Relaxed crystal structures

Hf3WC4 (Pm-3m), relaxed in r2SCAN:
{"group": "Pm-3m", "cell": {"a": 4.554}, "sites": [["W", "1a", 0, 0, 0], ["Hf", "3c", 0, 0.5, 0.5], ["C", "1b", 0.5, 0.5, 0.5], ["C", "3d", 0.5, 0, 0]]}

Hf3WC4 (R-3m), relaxed in r2SCAN:
{"group": "R-3m", "cell": {"a": 3.225, "c": 31.588}, "sites": [["W", "3a", 0, 0, 0], ["Hf", "3b", 0, 0, 0.5], ["Hf", "6c", 0, 0, 0.252], ["C", "6c", 0, 0, 0.1238], ["C", "6c", 0, 0, 0.3715]]}

HfTaC2 (P63/mmc), relaxed in r2SCAN:
{"group": "P6_3/mmc", "cell": {"a": 3.187, "c": 10.661}, "sites": [["Hf", "2a", 0, 0, 0], ["Ta", "2d", "1/3", "2/3", 0.75], ["C", "4f", "1/3", "2/3", 0.127]]}
